Relaxed crystal structures

Cs3RuO4 (Imm2), relaxed in r2SCAN+rVV10:
{"group": "Imm2", "cell": {"a": 6.29, "b": 8.936, "c": 6.775}, "sites": [["Cs", "2a", 0, 0, 0], ["Cs", "4d", 0, 0.2354, 0.5207], ["Ru", "2b", 0, 0.5, 0.9807], ["O", "4c", 0.2934, 0, 0.2849], ["O", "4d", 0, 0.3271, 0.1124]]}

AgRuO3 (R-3c), relaxed in r2SCAN+rVV10:
{"group": "R-3c", "cell": {"a": 5.215, "c": 31.876}, "sites": [["Ag", "12c", 0, 0, 0.0694], ["Ru", "12c", 0, 0, 0.3312], ["O", "36f", 0.3768, -0.006, 0.0335]]}

Li3RuO4 (P2/c), relaxed in r2SCAN+rVV10:
{"group": "P2/c", "cell": {"a": 5.059, "b": 5.834, "c": 5.056, "beta": 110.16}, "sites": [["Ru", "2e", 0, 0.1449, 0.25], ["Li", "2e", 0, 0.6211, 0.25], ["Li", "2f", 0.5, 0.865, 0.25], ["Li", "2f", 0.5, 0.3946, 0.25], ["O", "4g", 0.2269, 0.1114, 0.0057], ["O", "4g", 0.2429, 0.3633, 0.4814]]}

NaRuO3 (Pnma), relaxed in r2SCAN+rVV10:
{"group": "Pnma", "cell": {"a": 5.337, "b": 7.499, "c": 5.259}, "sites": [["Na", "4c", 0.0455, 0.25, 0.9892], ["Ru", "4b", 0, 0, 0.5], ["O", "4c", 0.4857, 0.25, 0.086], ["O", "8d", 0.2951, 0.0437, 0.7026]]}

KRuO3 (R-3), relaxed in r2SCAN+rVV10:
{"group": "R-3", "cell": {"a": 5.307, "c": 17.63}, "sites": [["K", "6c", 0, 0, 0.1422], ["Ru", "6c", 0, 0, 0.3353], ["O", "18f", 0.3947, 0.0037, 0.0603]]}

KRuO3 (R-3), relaxed in r2SCAN+rVV10:
{"group": "R-3", "cell": {"a": 5.242, "c": 18.032}, "sites": [["K", "6c", 0, 0, 0.1463], ["Ru", "6c", 0, 0, 0.3363], ["O", "18f", 0.3852, 0.0029, 0.0608]]}

KRuO3 (Pm-3m), relaxed in r2SCAN+rVV10:
{"group": "Pm-3m", "cell": {"a": 3.869}, "sites": [["K", "1a", 0, 0, 0], ["Ru", "1b", 0.5, 0.5, 0.5], ["O", "3c", 0, 0.5, 0.5]]}

CsNaRu2O6 (C2/m), relaxed in r2SCAN+rVV10:
{"group": "C2/m", "cell": {"a": 5.301, "b": 9.205, "c": 7.456, "beta": 111.56}, "sites": [["Cs", "2c", 0, 0, 0.5], ["Na", "2b", 0, 0.5, 0], ["Ru", "4g", 0, 0.1666, 0], ["O", "4i", 0.1947, 0, 0.15], ["O", "8j", 0.2675, 0.3092, 0.1489]]}

CsLiRu2O6 (P-31m), relaxed in r2SCAN+rVV10:
{"group": "P-31m", "cell": {"a": 5.188, "c": 6.817}, "sites": [["Cs", "1a", 0, 0, 0], ["Li", "1b", 0, 0, 0.5], ["Ru", "2d", "1/3", "2/3", 0.5], ["O", "6k", 0.3644, 0, 0.3503]]}

CsNaRu2O6 (P-31m), relaxed in r2SCAN+rVV10:
{"group": "P-31m", "cell": {"a": 5.299, "c": 6.746}, "sites": [["Cs", "1a", 0, 0, 0], ["Na", "1b", 0, 0, 0.5], ["Ru", "2d", "1/3", "2/3", 0.5], ["O", "6k", 0.3817, 0, 0.3463]]}

NaRuO3 (C2/m), relaxed in r2SCAN+rVV10:
{"group": "C2/m", "cell": {"a": 5.347, "b": 9.081, "c": 5.853, "beta": 111.63}, "sites": [["Na", "2c", 0, 0, 0.5], ["Na", "2b", 0, 0.5, 0], ["Ru", "4g", 0, 0.1686, 0], ["O", "4i", 0.191, 0, 0.1932], ["O", "8j", 0.2691, 0.3126, 0.1892]]}

CsAgRu2O6 (P-31m), relaxed in r2SCAN+rVV10:
{"group": "P-31m", "cell": {"a": 5.365, "c": 6.711}, "sites": [["Cs", "1a", 0, 0, 0], ["Ag", "1b", 0, 0, 0.5], ["Ru", "2d", "1/3", "2/3", 0.5], ["O", "6k", 0.398, 0, 0.3394]]}

KRuO3 (R-3c), relaxed in r2SCAN+rVV10:
{"group": "R-3c", "cell": {"a": 5.305, "c": 35.269}, "sites": [["K", "12c", 0, 0, 0.0711], ["Ru", "12c", 0, 0, 0.3323], ["O", "36f", 0.3908, -0.0038, 0.0302]]}
